Relaxed crystal structures

InCl (P63mc), relaxed in r2SCAN:
{"group": "P6_3mc", "cell": {"a": 3.876, "c": 11.161}, "sites": [["In", "2b", "1/3", "2/3", 0], ["Cl", "2b", "1/3", "2/3", 0.346]]}

KCl (P63/mmc), relaxed in r2SCAN:
{"group": "P6_3/mmc", "cell": {"a": 5.346, "c": 6.241}, "sites": [["K", "2c", "1/3", "2/3", 0.25], ["Cl", "2d", "1/3", "2/3", 0.75]]}

ZnSe (P63mc), relaxed in LDA:
{"group": "P6_3mc", "cell": {"a": 3.929, "c": 6.457}, "sites": [["Zn", "2b", "1/3", "2/3", 0], ["Se", "2b", "1/3", "2/3", 0.3738]]}
